Relaxed structures from a DFT study of an O vacancy holding one H in amorphous In-Ga oxide (In:Ga = 1:1)

They can include metastable forms and reference structures, such as a clean host or a free molecule. Learned potentials proposed many of the starting structures, and made any amorphous part.

A periodic cell (Ga36HIn36O107, charge +1), relaxed in r2SCAN:
180
Lattice="13.1439 0 0 0 13.1439 0 0 0 13.1439" pbc="T T T"
In 10.432 7.421 0.171
O 5.735 7.566 0.175
O 3.766 12.822 0.173
Ga 4.477 3.202 0.312
O 0.069 4.024 0.289
Ga 12.761 9.976 0.398
In 2.723 10.755 0.428
O 12.766 0.92 0.516
Ga 8 0.39 0.643
O 9.473 5.543 0.577
In 7.408 6.338 0.672
O 12.164 6.383 0.796
In 8.068 10.15 0.824
O 11.425 11.445 0.922
Ga 8.152 3.246 1.076
In 11.279 4.205 1.141
H 7.089 4.446 1.123
O 8.686 8.142 1.063
O 0.922 11.223 1.319
In 0.929 2.441 1.386
O 3.341 7.637 1.354
O 7.329 1.732 1.737
O 7.974 12.064 1.795
Ga 12.017 12.982 1.832
O 9.746 3.075 1.918
In 3.764 0.618 2.015
O 4.613 2.576 1.983
In 5.241 8.568 1.955
O 12.454 9.03 1.992
O 4.203 10.61 2.106
O 10.373 0.439 2.575
O 1.874 0.955 2.605
O 6.747 6.874 2.636
O 6.888 9.667 2.641
O 12.292 2.712 2.713
O 1.834 3.765 2.791
In 12.244 7.207 2.863
In 6.198 11.604 3.099
O 5.39 0.314 3.189
O 11.48 5.227 3.234
O 4.115 5.442 3.236
O 9.607 10.021 3.158
In 0.251 10.48 3.167
Ga 6.086 2.131 3.288
In 2.7 7.088 3.269
In 8.425 8.185 3.269
Ga 10.586 2.149 3.421
O 6.76 3.925 3.549
O 12.759 12.451 3.456
O 1.998 9.283 3.619
In 9.428 12.043 3.586
Ga 5.932 5.552 3.656
O 0.808 6.415 3.718
Ga 3.325 3.873 3.829
Ga 3.587 10.283 3.847
In 0.158 4.316 3.904
O 4.408 8.373 3.938
O 10.389 7.448 3.954
In 1.256 0.24 4.451
O 4.528 2.678 4.538
O 9.71 3.501 4.614
Ga 10.165 5.52 4.556
O 2.665 11.787 4.628
O 8.327 5.699 4.763
O 12.673 9.412 4.849
O 7.566 12.028 4.804
O 7.293 1.86 4.86
O 5.133 10.798 4.86
In 10.575 9.423 4.972
Ga 7.88 3.711 5.086
O 10.862 1.283 5.157
O 8.287 8.66 5.331
O 5.723 6.144 5.389
O 10.471 11.525 5.355
O 2.43 4.381 5.467
O 12.834 3.252 5.58
In 1.404 9.024 5.612
O 2.794 7.306 5.661
Ga 4.645 7.615 5.67
Ga 7.027 0.383 5.868
In 6.923 10.194 5.883
O 2.237 1.432 5.959
Ga 11.444 12.923 6.016
Ga 4.068 1.808 6.062
O 5.178 0.347 6.247
O 0.16 12.869 6.19
O 10.76 5.263 6.287
In 7.511 6.797 6.329
In 10.923 3.014 6.437
In 3.841 11.792 6.454
Ga 2.488 5.792 6.682
O 5.922 8.415 6.716
In 1.274 3.213 6.851
O 7.282 4.27 6.927
O 2.758 10.012 6.877
O 10.743 8.849 7.002
O 0.835 8.263 7.423
O 9.2 2.298 7.53
O 7.782 13.094 7.53
O 4.052 5.891 7.615
Ga 1.054 0.286 7.718
O 4.107 2.624 7.743
O 1.099 5.178 7.706
O 5.439 11.196 7.705
O 11.022 0.089 7.823
O 7.811 10.043 7.788
Ga 12.295 8.565 7.919
In 5.365 4.339 8.049
O 8.7 7.132 8.048
Ga 9.229 8.96 8.03
O 2.901 12.993 8.142
In 10.547 5.594 8.262
O 0.656 1.976 8.38
O 11.538 3.705 8.45
Ga 2.406 8.903 8.37
Ga 9.336 0.579 8.491
Ga 8.207 3.491 8.481
Ga 6.451 12.425 8.643
In 5.903 9.401 8.708
O 12.045 6.907 8.88
O 4.118 8.415 8.865
O 0.443 12.272 9
Ga 3.977 1.19 9.104
O 5.793 0.833 9.341
O 12.025 9.703 9.32
In 11.616 11.79 9.337
Ga 0.571 5.931 9.39
O 6.01 6.102 9.382
O 6.677 3.381 9.536
O 9.029 4.852 9.483
Ga 4.065 6.625 9.471
O 2.087 7.034 9.464
Ga 12.633 2.82 9.607
O 9.535 12.027 9.59
O 9.29 9.089 9.886
O 1.824 9.781 9.852
In 2.17 11.76 10.042
O 8.963 1.586 10.102
O 3.917 4.806 10.138
In 7.89 7.042 10.089
O 6.75 11.317 10.126
O 0.539 4.248 10.319
O 2.911 1.975 10.4
Ga 8.511 10.735 10.417
O 6.568 8.634 10.542
In 11.423 8.23 10.657
O 3.928 12.743 10.665
O 11.944 1.519 10.761
In 6.955 1.705 10.971
In 5.782 4.667 11.123
In 2.415 3.862 11.211
O 9.933 6.846 11.241
O 0.048 6.875 11.238
In 1.907 8.199 11.266
O 11.873 12.004 11.44
O 3.938 7.455 11.463
Ga 10.082 1.906 11.625
In 9.342 4.776 11.639
O 1.456 12.951 11.694
O 7.441 5.77 11.767
Ga 12.883 0.353 11.895
Ga 3.016 0.815 11.912
O 5.361 2.716 11.929
Ga 5.333 8.814 11.946
O 3.943 10.168 11.942
In 5.413 11.819 11.914
O 10.871 3.521 12.112
O 9.024 10.821 12.219
O 8.304 2.885 12.347
O 6.829 0.142 12.381
O 2.162 5.637 12.529
O 11.415 9.098 12.527
Ga 10.443 11.904 12.576
Ga 0.319 5.718 12.732
O 1.227 9.418 12.722
O 9.683 0.472 12.827
O 2.707 2.467 13
O 6.265 10.197 12.975
O 4.818 4.983 13.123
Ga 3.783 6.494 13.11

A periodic cell (Ga36HIn36O107, charge +1), relaxed in HSE06:
180
Lattice="13.1439 0 0 0 13.1439 0 0 0 13.1439" pbc="T T T"
In 10.421 7.418 0.158
O 5.76 7.596 0.186
O 3.741 12.821 0.172
Ga 4.482 3.214 0.301
O 0.054 4.027 0.311
Ga 12.777 9.953 0.408
In 2.738 10.733 0.437
O 12.786 0.915 0.53
Ga 7.983 0.381 0.638
O 9.458 5.556 0.568
In 7.407 6.349 0.671
O 12.146 6.383 0.79
In 8.041 10.15 0.787
O 11.457 11.446 0.903
Ga 8.162 3.24 1.069
In 11.265 4.209 1.133
H 7.098 4.451 1.133
O 8.696 8.161 1.059
O 0.949 11.18 1.328
In 0.925 2.448 1.401
O 3.357 7.601 1.375
O 7.344 1.73 1.734
O 7.981 12.051 1.785
Ga 12.036 12.968 1.838
O 9.754 3.074 1.916
In 3.766 0.637 1.993
O 4.634 2.566 1.957
In 5.243 8.539 1.977
O 12.464 9.019 2.005
O 4.205 10.572 2.105
O 10.402 0.424 2.602
O 1.892 0.971 2.615
O 6.763 6.87 2.641
O 6.887 9.67 2.61
O 12.292 2.725 2.715
O 1.828 3.764 2.813
In 12.23 7.198 2.856
O 5.395 0.297 3.142
In 6.203 11.595 3.096
O 11.462 5.235 3.235
In 8.442 8.216 3.25
O 9.624 10.024 3.187
In 0.265 10.46 3.17
Ga 6.083 2.123 3.279
O 4.113 5.443 3.279
In 2.697 7.08 3.28
Ga 10.595 2.15 3.423
O 12.806 12.432 3.44
O 6.741 3.919 3.568
O 2.004 9.278 3.648
In 9.427 12.036 3.583
Ga 5.94 5.556 3.668
O 0.802 6.415 3.692
Ga 3.593 10.279 3.848
Ga 3.316 3.876 3.855
In 0.139 4.326 3.882
O 4.4 8.362 3.942
O 10.387 7.455 3.961
In 1.283 0.223 4.447
O 4.501 2.643 4.517
O 9.698 3.494 4.614
Ga 10.151 5.52 4.561
O 2.686 11.785 4.639
O 8.319 5.683 4.784
O 7.566 12.021 4.798
O 7.28 1.847 4.852
O 12.686 9.427 4.864
O 5.145 10.787 4.851
In 10.596 9.435 4.978
Ga 7.869 3.699 5.092
O 10.895 1.307 5.165
O 8.265 8.662 5.305
O 10.487 11.54 5.337
O 5.739 6.16 5.398
O 2.45 4.367 5.499
O 12.814 3.327 5.581
In 1.406 9.017 5.627
O 2.796 7.298 5.686
Ga 4.645 7.615 5.67
Ga 7.012 0.374 5.861
In 6.923 10.19 5.874
O 2.223 1.443 5.961
Ga 11.449 12.934 6.014
Ga 4.057 1.802 6.06
O 5.163 0.335 6.228
O 0.163 12.889 6.175
O 10.717 5.264 6.3
In 7.522 6.838 6.303
In 10.913 3.03 6.43
In 3.848 11.78 6.459
Ga 2.506 5.778 6.701
O 5.913 8.428 6.707
In 1.242 3.223 6.838
O 7.27 4.213 6.929
O 2.76 10.009 6.875
O 10.729 8.865 7.009
O 0.823 8.295 7.438
O 7.768 13.11 7.528
O 9.23 2.297 7.556
O 4.063 5.857 7.634
Ga 1.055 0.295 7.703
O 4.148 2.608 7.739
O 1.112 5.178 7.718
O 5.429 11.2 7.718
O 11.016 0.066 7.819
O 7.796 10.04 7.768
Ga 12.279 8.565 7.927
In 5.387 4.325 8.05
O 8.669 7.142 8.044
Ga 9.213 8.964 8.038
O 2.897 13.001 8.137
In 10.557 5.584 8.271
O 0.656 1.982 8.368
O 11.558 3.715 8.437
Ga 2.41 8.909 8.373
Ga 9.337 0.571 8.492
Ga 8.211 3.484 8.481
Ga 6.455 12.421 8.646
In 5.891 9.401 8.693
O 12.04 6.904 8.881
O 4.118 8.399 8.853
O 0.434 12.266 8.969
Ga 3.982 1.192 9.098
O 12.004 9.694 9.332
In 11.615 11.785 9.335
O 5.785 0.813 9.366
Ga 0.58 5.933 9.397
O 6.007 6.081 9.392
O 6.686 3.378 9.539
O 9.042 4.846 9.476
Ga 4.068 6.615 9.469
O 2.086 7.044 9.469
Ga 12.64 2.828 9.6
O 9.538 12.013 9.57
O 9.261 9.088 9.887
O 1.853 9.8 9.854
In 2.146 11.783 10.028
O 8.954 1.565 10.113
In 7.869 7.05 10.081
O 6.76 11.318 10.123
O 3.914 4.82 10.172
O 0.552 4.246 10.319
O 2.937 1.981 10.404
Ga 8.515 10.742 10.421
O 6.531 8.618 10.517
In 11.436 8.215 10.666
O 3.905 12.728 10.67
O 11.943 1.561 10.775
In 6.951 1.707 10.971
In 5.787 4.672 11.123
In 2.418 3.857 11.209
O 0.057 6.867 11.237
O 9.936 6.851 11.236
In 1.916 8.216 11.254
O 11.852 12.049 11.423
O 3.922 7.461 11.486
Ga 10.062 1.918 11.632
In 9.33 4.791 11.635
O 1.434 12.986 11.657
O 7.44 5.784 11.762
Ga 12.869 0.382 11.897
Ga 3.004 0.812 11.908
O 5.385 2.74 11.93
Ga 5.33 8.816 11.948
In 5.402 11.825 11.89
O 3.947 10.166 11.965
O 10.842 3.537 12.124
O 9.043 10.827 12.218
O 8.302 2.892 12.341
O 6.808 0.149 12.379
O 2.15 5.609 12.546
O 11.434 9.074 12.53
Ga 10.449 11.917 12.583
Ga 0.312 5.713 12.736
O 1.236 9.401 12.722
O 9.672 0.476 12.833
O 6.281 10.22 12.915
O 2.714 2.474 12.994
O 4.82 4.995 13.124
Ga 3.756 6.481 13.108

A periodic cell (Ga36HIn36O107, net moment 1 μB), relaxed in r2SCAN:
180
Lattice="13.1439 0 0 0 13.1439 0 0 0 13.1439" pbc="T T T"
Ga 3.621 6.285 0.025
In 10.351 7.444 0.139
O 3.791 12.558 0.139
O 2.855 1.957 0.165
Ga 4.332 3.46 0.279
O 6.268 8.015 0.279
O 0.144 4.126 0.379
O 5.229 5.229 0.386
Ga 12.733 10.082 0.366
In 2.904 10.598 0.534
Ga 7.889 0.356 0.614
O 12.622 1.012 0.587
O 9.4 5.546 0.56
In 7.702 9.987 0.627
In 7.29 6.229 0.693
O 12.034 6.384 0.793
O 11.465 11.492 0.922
Ga 8.204 3.233 1.094
In 11.279 4.229 1.119
O 8.768 8.226 1.142
H 7.189 4.384 1.311
In 0.951 2.43 1.398
O 1.108 11.093 1.371
O 3.651 7.501 1.481
O 7.313 1.735 1.75
O 7.881 11.993 1.697
In 3.711 0.737 1.762
O 9.802 3.032 1.91
O 12.565 9.036 1.933
Ga 11.966 13.024 1.902
In 5.359 8.425 2.159
O 4.298 10.514 2.2
O 10.328 0.436 2.645
O 1.891 0.928 2.621
O 12.322 2.703 2.746
O 6.815 6.833 2.716
O 6.94 9.697 2.677
O 1.868 3.747 2.831
In 12.239 7.217 2.8
O 5.339 0.408 2.97
In 6.133 11.636 3.028
O 11.457 5.229 3.214
In 8.532 8.254 3.248
O 9.742 10.039 3.248
In 0.337 10.461 3.168
O 4.138 5.409 3.339
In 2.728 7.064 3.291
Ga 6.245 2.05 3.376
Ga 10.611 2.162 3.452
O 12.782 12.429 3.455
O 6.776 3.879 3.605
O 0.802 6.39 3.641
O 2.049 9.193 3.608
In 9.389 12.013 3.6
Ga 5.962 5.52 3.703
Ga 3.287 3.904 3.945
In 0.136 4.322 3.862
Ga 3.633 10.186 3.92
O 10.465 7.476 4.007
O 4.468 8.345 4.13
O 4.536 2.599 4.323
In 1.288 0.198 4.459
O 9.741 3.491 4.623
Ga 10.198 5.559 4.566
O 2.606 11.668 4.668
O 8.364 5.68 4.783
O 5.152 10.872 4.849
O 7.544 12.034 4.763
O 7.384 1.82 4.885
O 12.749 9.495 4.891
In 10.665 9.479 5.024
Ga 7.935 3.735 5.126
O 10.985 1.326 5.184
O 8.275 8.64 5.316
O 10.459 11.583 5.416
O 5.772 6.069 5.452
O 12.863 3.383 5.618
O 2.542 4.349 5.605
O 2.716 7.221 5.602
In 1.445 8.977 5.612
O 2.27 1.552 5.754
In 6.881 10.14 5.837
Ga 7.049 0.344 5.873
Ga 4.085 1.812 5.94
Ga 4.602 7.452 5.858
Ga 11.479 12.949 6.055
O 5.197 0.362 6.174
O 10.766 5.278 6.297
In 7.547 6.815 6.326
O 0.202 12.887 6.263
In 10.957 3.051 6.449
In 3.835 11.798 6.445
Ga 2.425 5.807 6.75
O 5.918 8.383 6.775
O 2.877 9.924 6.829
In 1.294 3.148 6.86
O 7.314 4.247 6.921
O 10.813 8.869 7.015
O 0.916 8.205 7.449
O 9.243 2.312 7.534
O 4.076 6.116 7.517
O 7.736 0.046 7.573
O 4.157 2.63 7.639
O 7.837 10.054 7.728
O 5.456 11.2 7.659
O 1.147 5.115 7.824
O 11.023 0.12 7.862
Ga 1.039 0.179 7.866
O 2.91 13.1 7.929
In 5.379 4.417 8.024
O 8.766 7.146 8.027
Ga 12.374 8.582 7.952
Ga 9.266 8.984 7.998
In 10.56 5.625 8.27
O 0.688 1.929 8.431
O 11.57 3.731 8.448
Ga 2.478 8.958 8.358
Ga 9.328 0.626 8.521
Ga 8.216 3.482 8.489
Ga 6.425 12.439 8.618
In 5.935 9.41 8.707
O 12.074 6.924 8.847
Ga 3.918 1.189 8.932
O 4.116 8.492 9.048
O 0.403 12.184 9.12
O 6.074 6.165 9.265
O 11.984 9.725 9.324
In 11.53 11.799 9.358
O 6.656 3.376 9.47
O 9.056 4.84 9.477
Ga 0.565 5.917 9.495
Ga 4.089 6.654 9.479
O 5.587 0.649 9.55
Ga 12.608 2.803 9.609
O 9.467 12.054 9.578
O 2.162 6.876 9.729
O 4.023 4.707 9.79
O 1.621 9.572 9.775
O 9.292 9.114 9.854
O 8.877 1.623 10.105
In 7.925 7.079 10.064
O 6.743 11.309 10.056
O 0.572 4.162 10.338
O 3.01 1.792 10.424
Ga 8.487 10.722 10.394
O 6.609 8.668 10.548
In 1.592 11.382 10.644
O 11.807 1.544 10.73
In 11.45 8.225 10.666
O 3.546 12.297 10.725
In 2.542 3.741 10.833
In 6.838 1.892 10.98
In 5.67 4.96 11.18
O 13.04 6.745 11.197
O 9.918 6.868 11.199
In 1.862 8.236 11.41
O 4.44 6.903 11.496
O 11.733 12.063 11.463
In 9.34 4.803 11.636
Ga 9.963 1.925 11.651
O 7.468 5.813 11.73
In 5.378 11.991 11.665
O 1.225 13.104 11.786
Ga 2.933 0.593 11.912
O 5.286 3.007 11.897
Ga 12.66 0.459 11.973
Ga 5.326 8.661 11.955
O 3.58 9.368 12.141
O 10.844 3.514 12.154
O 0.938 10.002 12.223
O 8.905 10.796 12.22
O 6.701 0.303 12.343
O 8.291 2.89 12.362
O 11.383 9.114 12.527
Ga 10.334 11.855 12.64
O 2.95 4.528 12.683
O 5.949 10.392 12.747
O 9.588 0.444 12.839
Ga 0.326 5.832 12.824
O 1.808 6.881 13.008

A periodic cell (Ga36HIn36O107, net moment 1 μB), relaxed in HSE06:
180
Lattice="13.1439 0 0 0 13.1439 0 0 0 13.1439" pbc="T T T"
Ga 3.609 6.292 0.02
In 10.313 7.433 0.131
O 2.846 1.96 0.166
O 3.802 12.58 0.17
Ga 4.341 3.468 0.274
O 6.263 8.026 0.281
Ga 12.722 10.049 0.341
O 0.137 4.137 0.394
O 5.227 5.241 0.37
Ga 7.873 0.362 0.618
O 12.641 1.004 0.6
O 9.359 5.559 0.553
In 7.682 10.001 0.622
In 2.979 10.621 0.558
In 7.261 6.226 0.685
O 12.002 6.381 0.791
O 11.483 11.49 0.9
Ga 8.211 3.24 1.094
In 11.274 4.232 1.116
O 8.768 8.263 1.142
H 7.175 4.38 1.328
O 1.143 11.003 1.317
In 0.95 2.437 1.411
O 3.658 7.479 1.495
O 7.866 11.999 1.696
In 3.718 0.774 1.768
O 7.321 1.745 1.753
O 9.809 3.042 1.913
O 12.554 9.023 1.92
Ga 11.982 13.005 1.901
In 5.364 8.412 2.168
O 4.321 10.503 2.223
O 1.906 0.946 2.632
O 10.365 0.425 2.678
O 12.325 2.725 2.745
O 6.815 6.83 2.707
O 6.934 9.7 2.665
O 1.862 3.753 2.843
In 12.228 7.217 2.794
O 5.352 0.407 2.946
In 6.14 11.639 3.038
In 0.362 10.429 3.127
O 11.454 5.242 3.224
In 8.542 8.283 3.232
In 2.735 7.063 3.298
O 9.739 10.057 3.275
Ga 6.247 2.047 3.379
O 4.136 5.409 3.367
O 12.85 12.394 3.415
Ga 10.63 2.17 3.456
O 6.763 3.875 3.62
O 0.804 6.407 3.618
O 2.065 9.2 3.628
In 9.395 12.024 3.619
Ga 5.966 5.521 3.703
In 0.134 4.341 3.849
Ga 3.289 3.896 3.947
Ga 3.651 10.184 3.942
O 10.462 7.487 4.002
O 4.462 8.338 4.13
O 4.525 2.582 4.319
In 1.316 0.179 4.457
O 9.738 3.48 4.629
Ga 10.196 5.568 4.572
O 2.662 11.696 4.662
O 8.367 5.669 4.789
O 7.555 12.037 4.767
O 7.378 1.813 4.886
O 12.758 9.474 4.852
O 5.179 10.862 4.857
In 10.691 9.492 5.021
Ga 7.932 3.732 5.127
O 11.033 1.347 5.196
O 8.261 8.635 5.291
O 5.795 6.088 5.444
O 10.494 11.596 5.402
O 12.85 3.456 5.617
O 2.552 4.324 5.612
O 2.724 7.213 5.628
In 1.431 8.95 5.605
O 2.263 1.552 5.757
In 6.891 10.127 5.823
Ga 7.042 0.343 5.878
Ga 4.078 1.811 5.945
Ga 4.611 7.446 5.856
Ga 11.493 12.961 6.069
O 5.191 0.358 6.166
O 10.725 5.281 6.312
In 7.56 6.832 6.303
O 0.215 12.884 6.257
In 10.955 3.067 6.445
In 3.844 11.8 6.451
In 1.267 3.145 6.84
Ga 2.457 5.775 6.753
O 5.92 8.386 6.764
O 2.861 9.936 6.789
O 7.304 4.214 6.918
O 10.799 8.899 7.019
O 4.102 6.071 7.514
O 0.897 8.25 7.455
O 7.725 0.056 7.581
O 9.272 2.307 7.558
O 4.183 2.614 7.645
O 7.819 10.052 7.705
O 5.433 11.205 7.69
O 1.164 5.11 7.82
O 11.022 0.094 7.871
Ga 1.042 0.167 7.867
O 2.912 13.1 7.934
O 8.74 7.152 8.022
Ga 12.35 8.576 7.963
Ga 9.246 8.986 8.001
In 5.391 4.396 8.051
In 10.566 5.612 8.283
Ga 2.485 8.986 8.326
O 0.682 1.923 8.407
O 11.592 3.736 8.438
Ga 9.332 0.617 8.531
Ga 8.22 3.48 8.474
Ga 6.423 12.439 8.626
In 5.923 9.408 8.687
O 12.072 6.913 8.842
Ga 3.919 1.189 8.937
O 4.114 8.459 8.976
O 0.397 12.173 9.12
O 6.068 6.143 9.288
O 11.968 9.7 9.348
In 11.531 11.779 9.364
O 6.673 3.354 9.46
O 9.069 4.825 9.471
Ga 0.579 5.901 9.493
Ga 4.081 6.644 9.468
O 5.577 0.637 9.566
Ga 12.623 2.802 9.599
O 9.473 12.03 9.558
O 2.157 6.871 9.744
O 4.02 4.704 9.802
O 9.244 9.11 9.85
O 1.707 9.596 9.775
O 8.879 1.594 10.126
In 7.905 7.095 10.06
O 6.751 11.318 10.062
O 0.601 4.145 10.324
O 3.016 1.786 10.435
Ga 8.487 10.729 10.401
O 6.561 8.662 10.524
In 11.474 8.193 10.687
In 1.57 11.38 10.659
O 11.821 1.589 10.758
In 2.555 3.73 10.844
O 3.535 12.28 10.775
In 6.84 1.902 10.983
In 5.656 4.984 11.19
O 13.023 6.71 11.19
O 9.906 6.869 11.187
In 1.867 8.247 11.402
O 4.423 6.917 11.496
O 11.7 12.108 11.453
In 9.319 4.814 11.632
Ga 9.954 1.936 11.663
O 7.458 5.83 11.72
In 5.388 12.008 11.655
O 1.214 13.105 11.781
Ga 2.922 0.586 11.928
O 5.299 3.031 11.892
Ga 12.657 0.476 11.979
Ga 5.312 8.664 11.958
O 0.834 9.966 12.131
O 10.811 3.534 12.174
O 3.56 9.361 12.18
O 8.896 10.816 12.226
O 6.693 0.318 12.342
O 8.283 2.902 12.362
O 11.348 9.082 12.53
Ga 10.326 11.874 12.646
O 2.957 4.529 12.682
O 5.937 10.4 12.731
Ga 0.312 5.841 12.832
O 9.579 0.458 12.859
O 1.798 6.885 12.99

A periodic cell (Ga36HIn36O107, charge -1), relaxed in r2SCAN:
180
Lattice="13.1439 0 0 0 13.1439 0 0 0 13.1439" pbc="T T T"
Ga 3.638 6.304 0.109
In 10.291 7.44 0.121
O 3.853 12.843 0.121
O 6.241 8.132 0.279
Ga 12.663 10.007 0.298
O 5.384 5.35 0.411
Ga 4.622 3.569 0.508
O 0.127 4.174 0.476
In 3.14 10.851 0.532
Ga 7.912 0.364 0.613
O 12.546 1.013 0.555
O 9.405 5.54 0.565
In 7.587 10.002 0.608
In 7.329 6.324 0.7
O 12.005 6.44 0.804
O 11.463 11.482 0.906
Ga 8.235 3.251 1.105
In 11.266 4.255 1.132
O 8.696 8.209 1.145
O 1.165 10.88 1.1
In 0.933 2.389 1.34
H 7.237 4.404 1.323
O 3.682 7.51 1.531
In 3.905 1.259 1.591
O 7.873 12.002 1.698
O 7.369 1.738 1.761
O 9.829 3.031 1.933
O 12.533 9.025 1.897
Ga 11.933 13.027 1.871
In 5.373 8.441 2.207
O 4.341 10.554 2.236
O 2.057 0.916 2.465
O 10.341 0.425 2.687
O 6.814 6.851 2.733
O 6.938 9.737 2.702
O 12.351 2.65 2.774
O 1.873 3.689 2.846
In 12.241 7.226 2.816
O 5.339 0.465 2.977
In 0.421 10.45 3.015
In 6.114 11.707 3.035
O 11.473 5.225 3.234
O 4.15 5.395 3.32
In 2.738 7.055 3.315
In 8.534 8.266 3.26
O 9.747 10.028 3.252
O 12.924 12.419 3.311
Ga 6.291 2.051 3.389
Ga 10.637 2.164 3.48
O 6.813 3.885 3.604
O 0.813 6.386 3.634
O 2.079 9.192 3.578
In 9.372 11.997 3.593
Ga 5.973 5.514 3.706
In 0.155 4.298 3.844
Ga 3.295 3.891 3.942
Ga 3.651 10.192 3.939
O 10.475 7.474 4.023
O 4.473 8.363 4.159
In 1.391 0.228 4.326
O 4.597 2.654 4.359
O 9.768 3.509 4.647
Ga 10.22 5.56 4.602
O 2.604 11.647 4.663
O 8.379 5.688 4.783
O 12.77 9.494 4.757
O 7.555 12.042 4.774
O 7.42 1.834 4.906
O 5.164 10.888 4.863
In 10.708 9.487 5.015
Ga 7.958 3.752 5.138
O 10.998 1.35 5.208
O 8.259 8.618 5.317
O 5.771 6.081 5.445
O 10.509 11.593 5.38
O 12.869 3.427 5.634
O 2.536 4.347 5.59
O 2.731 7.219 5.633
In 1.425 9.006 5.574
O 2.307 1.563 5.68
In 6.88 10.121 5.824
Ga 7.066 0.353 5.878
Ga 4.116 1.812 5.919
Ga 4.609 7.455 5.87
Ga 11.514 12.963 6.04
O 5.215 0.36 6.189
O 0.239 12.905 6.172
In 7.554 6.784 6.35
O 10.731 5.29 6.36
In 3.835 11.788 6.439
In 10.988 3.076 6.49
In 1.313 3.114 6.847
Ga 2.427 5.781 6.756
O 5.922 8.368 6.795
O 2.901 9.888 6.788
O 7.316 4.28 6.925
O 10.809 8.85 7.006
O 0.886 8.211 7.384
O 9.272 2.322 7.547
O 7.726 0.085 7.59
O 4.155 2.61 7.628
O 4.073 6.036 7.554
O 7.831 10.065 7.702
O 5.441 11.196 7.668
Ga 1.024 0.126 7.82
O 11.023 0.105 7.846
O 1.151 5.07 7.818
O 2.9 13.08 7.882
Ga 12.358 8.526 7.976
Ga 9.262 8.99 8.007
In 5.341 4.375 8.123
O 8.754 7.151 8.053
Ga 2.494 8.884 8.294
O 0.657 1.872 8.375
In 10.598 5.64 8.352
Ga 9.338 0.637 8.532
Ga 8.223 3.502 8.461
O 11.625 3.746 8.506
Ga 6.422 12.44 8.606
In 5.919 9.41 8.715
Ga 3.908 1.17 8.887
O 12.149 6.895 8.896
O 4.12 8.426 9.009
O 0.38 12.095 9.04
O 6.049 6.139 9.343
O 11.893 9.686 9.31
In 11.498 11.771 9.33
O 6.668 3.307 9.424
O 9.059 4.823 9.482
Ga 0.629 5.792 9.532
Ga 4.053 6.595 9.506
O 9.436 12.038 9.532
O 5.538 0.585 9.605
Ga 12.687 2.785 9.635
O 2.154 6.853 9.701
O 1.645 9.463 9.717
O 9.161 9.114 9.86
O 3.969 4.664 9.953
O 6.716 11.313 10.046
O 8.902 1.609 10.129
In 7.945 7.172 10.104
O 2.98 1.688 10.349
O 0.709 4.066 10.386
Ga 8.453 10.742 10.393
O 6.516 8.693 10.588
In 1.473 11.216 10.617
O 11.838 1.534 10.733
In 11.719 8.268 10.822
O 3.43 12.134 10.79
In 6.859 1.948 11.011
In 2.61 3.541 11.214
O 13.079 6.631 11.231
O 10.02 6.88 11.161
In 5.663 5.048 11.251
In 1.898 8.163 11.415
O 11.633 12.048 11.425
In 9.373 4.828 11.619
O 4.361 6.971 11.559
In 5.359 12.125 11.58
Ga 9.993 1.928 11.663
O 7.513 5.889 11.737
Ga 2.755 0.512 11.841
O 1.114 12.831 11.822
O 0.439 9.665 11.877
Ga 12.622 0.4 11.97
O 5.33 3.088 11.961
Ga 5.22 8.742 11.974
O 10.866 3.525 12.162
O 3.449 9.423 12.19
O 8.78 10.859 12.232
O 6.74 0.339 12.329
O 8.325 2.92 12.367
O 11.117 9.198 12.575
Ga 10.289 11.809 12.649
O 2.28 2.03 12.849
O 5.777 10.514 12.772
O 9.608 0.443 12.857
Ga 0.326 5.844 12.901
O 3.104 4.526 12.978
O 1.817 6.869 13.06
